Relaxed surfaces of Nb4GaC3 (P63/mmc)

Miller indices refer to the conventional cell with roughly a = 3.2 Å, c = 24.0 Å. A slab's termination, or an adsorbate's site, needn't be the most stable one. Unless it was free, the lattice is the bulk crystal's, which may come from another functional.

A (10-10) slab (18 C, 6 Ga and 24 Nb atoms), relaxed in r2SCAN with the first 32 atoms held:
48
Lattice="3.1535 0 0 0 23.9325 0 0 0 27.5247" pbc="T T F"
C 0 0 11.031
C 0 11.966 11.031
Nb 0 15.762 11.031
Nb 0 20.137 11.031
Nb 1.577 1.338 11.942
Nb 1.577 10.628 11.942
C 1.577 14.589 11.942
C 1.577 21.31 11.942
C 0 2.622 12.852
C 0 9.344 12.852
Nb 0 13.304 12.852
Ga 0 17.949 12.852
Nb 0 22.594 12.852
C 1.577 0 13.762
Nb 1.577 3.796 13.762
Nb 1.577 8.17 13.762
C 1.577 11.966 13.762
Nb 1.577 15.762 13.762
Nb 1.577 20.137 13.762
Nb 0 1.338 14.673
Ga 0 5.983 14.673
Nb 0 10.628 14.673
C 0 14.589 14.673
C 0 21.31 14.673
C 1.577 2.622 15.583
C 1.577 9.344 15.583
Nb 1.577 13.304 15.583
Nb 1.577 22.594 15.583
C 0 0 16.493
Nb 0 3.796 16.493
Nb 0 8.17 16.493
C 0 11.966 16.493
Ga 0 17.949 7.577
Nb 1.577 15.821 8.523
Nb 1.577 20.078 8.523
C 0 14.522 9.122
C 0 21.377 9.122
Nb 1.577 13.335 10.238
Ga 1.577 17.949 10.236
Nb 1.577 22.564 10.238
Nb 1.577 1.369 17.286
Ga 1.577 5.983 17.289
Nb 1.577 10.597 17.286
C 0 2.556 18.403
C 0 9.411 18.403
Nb 1.577 3.854 19.002
Nb 1.577 8.112 19.002
Ga 0 5.983 19.948

A (10-10) slab with CO added as an adsorbate (37 C, 12 Ga, 48 Nb and 1 O atoms), relaxed in r2SCAN with the first 80 atoms held:
98
Lattice="6.307 0 0 0 23.9325 0 0 0 27.5247" pbc="T T F"
Ga 0 17.949 6.327
Ga 3.153 17.949 6.327
Nb 1.577 15.821 7.273
Nb 4.73 15.821 7.273
Nb 1.577 20.078 7.273
Nb 4.73 20.078 7.273
C 0 14.522 7.872
C 3.153 14.522 7.872
C 0 21.377 7.872
C 3.153 21.377 7.872
Nb 1.577 13.335 8.988
Nb 4.73 13.335 8.988
Ga 1.577 17.949 8.986
Ga 4.73 17.949 8.986
Nb 1.577 22.564 8.988
Nb 4.73 22.564 8.988
C 0 0 9.781
C 3.153 0 9.781
C 0 11.966 9.781
C 3.153 11.966 9.781
Nb 0 15.762 9.781
Nb 3.153 15.762 9.781
Nb 0 20.137 9.781
Nb 3.153 20.137 9.781
Nb 1.577 1.338 10.692
Nb 4.73 1.338 10.692
Nb 1.577 10.628 10.692
Nb 4.73 10.628 10.692
C 1.577 14.589 10.692
C 4.73 14.589 10.692
C 1.577 21.31 10.692
C 4.73 21.31 10.692
C 0 2.622 11.602
C 3.153 2.622 11.602
C 0 9.344 11.602
C 3.153 9.344 11.602
Nb 0 13.304 11.602
Nb 3.153 13.304 11.602
Ga 0 17.949 11.602
Ga 3.153 17.949 11.602
Nb 0 22.594 11.602
Nb 3.153 22.594 11.602
C 1.577 0 12.512
C 4.73 0 12.512
Nb 1.577 3.796 12.512
Nb 4.73 3.796 12.512
Nb 1.577 8.17 12.512
Nb 4.73 8.17 12.512
C 1.577 11.966 12.512
C 4.73 11.966 12.512
Nb 1.577 15.762 12.512
Nb 4.73 15.762 12.512
Nb 1.577 20.137 12.512
Nb 4.73 20.137 12.512
Nb 0 1.338 13.423
Nb 3.153 1.338 13.423
Ga 0 5.983 13.423
Ga 3.153 5.983 13.423
Nb 0 10.628 13.423
Nb 3.153 10.628 13.423
C 0 14.589 13.423
C 3.153 14.589 13.423
C 0 21.31 13.423
C 3.153 21.31 13.423
C 1.577 2.622 14.333
C 4.73 2.622 14.333
C 1.577 9.344 14.333
C 4.73 9.344 14.333
Nb 1.577 13.304 14.333
Nb 4.73 13.304 14.333
Nb 1.577 22.594 14.333
Nb 4.73 22.594 14.333
C 0 0 15.243
C 3.153 0 15.243
Nb 0 3.796 15.243
Nb 3.153 3.796 15.243
Nb 0 8.17 15.243
Nb 3.153 8.17 15.243
C 0 11.966 15.243
C 3.153 11.966 15.243
Nb 1.574 1.355 16.029
Nb 4.728 1.366 16.035
Nb 1.574 10.611 16.025
Nb 4.729 10.613 16.021
Ga 1.578 5.933 16.089
Ga 4.764 5.95 16.1
C 0.015 2.508 17.024
C 3.151 2.546 17.144
C 6.291 9.446 17.144
C 3.138 9.457 17.147
Nb 1.56 8.155 17.742
Nb 4.694 8.181 17.751
Nb 1.565 3.708 17.908
Nb 4.807 3.808 17.909
Ga 3.135 5.981 18.567
Ga 6.227 6.087 18.61
C 6.139 3.695 19.45
O 0.908 3.442 20.011

A (10-10) slab with CO added as an adsorbate (37 C, 12 Ga, 48 Nb and 1 O atoms), relaxed in r2SCAN with the first 80 atoms held:
98
Lattice="6.307 0 0 0 23.9325 0 0 0 27.5247" pbc="T T F"
Ga 0 17.949 6.327
Ga 3.153 17.949 6.327
Nb 1.577 15.821 7.273
Nb 4.73 15.821 7.273
Nb 1.577 20.078 7.273
Nb 4.73 20.078 7.273
C 0 14.522 7.872
C 3.153 14.522 7.872
C 0 21.377 7.872
C 3.153 21.377 7.872
Nb 1.577 13.335 8.988
Nb 4.73 13.335 8.988
Ga 1.577 17.949 8.986
Ga 4.73 17.949 8.986
Nb 1.577 22.564 8.988
Nb 4.73 22.564 8.988
C 0 0 9.781
C 3.153 0 9.781
C 0 11.966 9.781
C 3.153 11.966 9.781
Nb 0 15.762 9.781
Nb 3.153 15.762 9.781
Nb 0 20.137 9.781
Nb 3.153 20.137 9.781
Nb 1.577 1.338 10.692
Nb 4.73 1.338 10.692
Nb 1.577 10.628 10.692
Nb 4.73 10.628 10.692
C 1.577 14.589 10.692
C 4.73 14.589 10.692
C 1.577 21.31 10.692
C 4.73 21.31 10.692
C 0 2.622 11.602
C 3.153 2.622 11.602
C 0 9.344 11.602
C 3.153 9.344 11.602
Nb 0 13.304 11.602
Nb 3.153 13.304 11.602
Ga 0 17.949 11.602
Ga 3.153 17.949 11.602
Nb 0 22.594 11.602
Nb 3.153 22.594 11.602
C 1.577 0 12.512
C 4.73 0 12.512
Nb 1.577 3.796 12.512
Nb 4.73 3.796 12.512
Nb 1.577 8.17 12.512
Nb 4.73 8.17 12.512
C 1.577 11.966 12.512
C 4.73 11.966 12.512
Nb 1.577 15.762 12.512
Nb 4.73 15.762 12.512
Nb 1.577 20.137 12.512
Nb 4.73 20.137 12.512
Nb 0 1.338 13.423
Nb 3.153 1.338 13.423
Ga 0 5.983 13.423
Ga 3.153 5.983 13.423
Nb 0 10.628 13.423
Nb 3.153 10.628 13.423
C 0 14.589 13.423
C 3.153 14.589 13.423
C 0 21.31 13.423
C 3.153 21.31 13.423
C 1.577 2.622 14.333
C 4.73 2.622 14.333
C 1.577 9.344 14.333
C 4.73 9.344 14.333
Nb 1.577 13.304 14.333
Nb 4.73 13.304 14.333
Nb 1.577 22.594 14.333
Nb 4.73 22.594 14.333
C 0 0 15.243
C 3.153 0 15.243
Nb 0 3.796 15.243
Nb 3.153 3.796 15.243
Nb 0 8.17 15.243
Nb 3.153 8.17 15.243
C 0 11.966 15.243
C 3.153 11.966 15.243
Nb 1.576 1.383 16.049
Nb 4.731 1.357 16.027
Ga 4.73 5.98 16.028
Nb 1.577 10.605 16.03
Nb 4.73 10.6 16.034
Ga 1.575 5.945 16.131
C 6.303 2.549 17.135
C 3.153 2.55 17.138
C 3.155 9.425 17.149
C 6.306 9.424 17.149
Nb 4.728 3.833 17.74
Nb 1.577 8.146 17.764
Nb 4.73 8.123 17.755
Nb 1.572 3.813 17.907
Ga 0.019 6.007 18.671
Ga 3.133 6.002 18.675
C 1.515 3.681 20.028
O 1.487 3.601 21.178

A (10-10) slab (36 C, 12 Ga and 48 Nb atoms), relaxed in HSE06+D4 with the first 80 atoms held:
96
Lattice="6.307 0 0 0 23.9325 0 0 0 27.5247" pbc="T T F"
Ga 0 17.949 6.327
Ga 3.153 17.949 6.327
Nb 1.577 15.821 7.273
Nb 4.73 15.821 7.273
Nb 1.577 20.078 7.273
Nb 4.73 20.078 7.273
C 0 14.522 7.872
C 3.153 14.522 7.872
C 0 21.377 7.872
C 3.153 21.377 7.872
Nb 1.577 13.335 8.988
Nb 4.73 13.335 8.988
Ga 1.577 17.949 8.986
Ga 4.73 17.949 8.986
Nb 1.577 22.564 8.988
Nb 4.73 22.564 8.988
C 0 0 9.781
C 3.153 0 9.781
C 0 11.966 9.781
C 3.153 11.966 9.781
Nb 0 15.762 9.781
Nb 3.153 15.762 9.781
Nb 0 20.137 9.781
Nb 3.153 20.137 9.781
Nb 1.577 1.338 10.692
Nb 4.73 1.338 10.692
Nb 1.577 10.628 10.692
Nb 4.73 10.628 10.692
C 1.577 14.589 10.692
C 4.73 14.589 10.692
C 1.577 21.31 10.692
C 4.73 21.31 10.692
C 0 2.622 11.602
C 3.153 2.622 11.602
C 0 9.344 11.602
C 3.153 9.344 11.602
Nb 0 13.304 11.602
Nb 3.153 13.304 11.602
Ga 0 17.949 11.602
Ga 3.153 17.949 11.602
Nb 0 22.594 11.602
Nb 3.153 22.594 11.602
C 1.577 0 12.512
C 4.73 0 12.512
Nb 1.577 3.796 12.512
Nb 4.73 3.796 12.512
Nb 1.577 8.17 12.512
Nb 4.73 8.17 12.512
C 1.577 11.966 12.512
C 4.73 11.966 12.512
Nb 1.577 15.762 12.512
Nb 4.73 15.762 12.512
Nb 1.577 20.137 12.512
Nb 4.73 20.137 12.512
Nb 0 1.338 13.423
Nb 3.153 1.338 13.423
Ga 0 5.983 13.423
Ga 3.153 5.983 13.423
Nb 0 10.628 13.423
Nb 3.153 10.628 13.423
C 0 14.589 13.423
C 3.153 14.589 13.423
C 0 21.31 13.423
C 3.153 21.31 13.423
C 1.577 2.622 14.333
C 4.73 2.622 14.333
C 1.577 9.344 14.333
C 4.73 9.344 14.333
Nb 1.577 13.304 14.333
Nb 4.73 13.304 14.333
Nb 1.577 22.594 14.333
Nb 4.73 22.594 14.333
C 0 0 15.243
C 3.153 0 15.243
Nb 0 3.796 15.243
Nb 3.153 3.796 15.243
Nb 0 8.17 15.243
Nb 3.153 8.17 15.243
C 0 11.966 15.243
C 3.153 11.966 15.243
Nb 1.577 1.365 15.999
Nb 4.73 1.365 15.999
Ga 1.577 5.983 15.979
Ga 4.73 5.983 15.979
Nb 1.577 10.601 15.999
Nb 4.73 10.601 15.999
C 0 2.53 17.119
C 3.153 2.53 17.119
C 0 9.436 17.119
C 3.153 9.436 17.119
Nb 1.577 3.809 17.702
Nb 4.73 3.809 17.702
Nb 1.577 8.158 17.702
Nb 4.73 8.158 17.702
Ga 0 5.983 18.578
Ga 3.153 5.983 18.578

A (10-10) slab with CO added as an adsorbate (37 C, 12 Ga, 48 Nb and 1 O atoms), relaxed in HSE06+D4 with the first 80 atoms held:
98
Lattice="6.307 0 0 0 23.9325 0 0 0 27.5247" pbc="T T F"
Ga 0 17.949 6.327
Ga 3.153 17.949 6.327
Nb 1.577 15.821 7.273
Nb 4.73 15.821 7.273
Nb 1.577 20.078 7.273
Nb 4.73 20.078 7.273
C 0 14.522 7.872
C 3.153 14.522 7.872
C 0 21.377 7.872
C 3.153 21.377 7.872
Nb 1.577 13.335 8.988
Nb 4.73 13.335 8.988
Ga 1.577 17.949 8.986
Ga 4.73 17.949 8.986
Nb 1.577 22.564 8.988
Nb 4.73 22.564 8.988
C 0 0 9.781
C 3.153 0 9.781
C 0 11.966 9.781
C 3.153 11.966 9.781
Nb 0 15.762 9.781
Nb 3.153 15.762 9.781
Nb 0 20.137 9.781
Nb 3.153 20.137 9.781
Nb 1.577 1.338 10.692
Nb 4.73 1.338 10.692
Nb 1.577 10.628 10.692
Nb 4.73 10.628 10.692
C 1.577 14.589 10.692
C 4.73 14.589 10.692
C 1.577 21.31 10.692
C 4.73 21.31 10.692
C 0 2.622 11.602
C 3.153 2.622 11.602
C 0 9.344 11.602
C 3.153 9.344 11.602
Nb 0 13.304 11.602
Nb 3.153 13.304 11.602
Ga 0 17.949 11.602
Ga 3.153 17.949 11.602
Nb 0 22.594 11.602
Nb 3.153 22.594 11.602
C 1.577 0 12.512
C 4.73 0 12.512
Nb 1.577 3.796 12.512
Nb 4.73 3.796 12.512
Nb 1.577 8.17 12.512
Nb 4.73 8.17 12.512
C 1.577 11.966 12.512
C 4.73 11.966 12.512
Nb 1.577 15.762 12.512
Nb 4.73 15.762 12.512
Nb 1.577 20.137 12.512
Nb 4.73 20.137 12.512
Nb 0 1.338 13.423
Nb 3.153 1.338 13.423
Ga 0 5.983 13.423
Ga 3.153 5.983 13.423
Nb 0 10.628 13.423
Nb 3.153 10.628 13.423
C 0 14.589 13.423
C 3.153 14.589 13.423
C 0 21.31 13.423
C 3.153 21.31 13.423
C 1.577 2.622 14.333
C 4.73 2.622 14.333
C 1.577 9.344 14.333
C 4.73 9.344 14.333
Nb 1.577 13.304 14.333
Nb 4.73 13.304 14.333
Nb 1.577 22.594 14.333
Nb 4.73 22.594 14.333
C 0 0 15.243
C 3.153 0 15.243
Nb 0 3.796 15.243
Nb 3.153 3.796 15.243
Nb 0 8.17 15.243
Nb 3.153 8.17 15.243
C 0 11.966 15.243
C 3.153 11.966 15.243
Nb 1.572 1.355 15.997
Nb 4.727 1.372 16.006
Ga 1.572 5.934 16.013
Ga 4.76 5.952 16.027
Nb 1.574 10.607 15.997
Nb 4.728 10.613 15.991
C 0.02 2.497 16.989
C 3.148 2.541 17.106
C 3.132 9.465 17.115
C 6.289 9.455 17.108
Nb 1.554 8.169 17.691
Nb 4.687 8.204 17.7
Nb 1.566 3.694 17.863
Nb 4.818 3.784 17.865
Ga 3.153 5.976 18.456
Ga 6.204 6.089 18.51
C 6.16 3.779 19.373
O 0.938 3.563 19.941
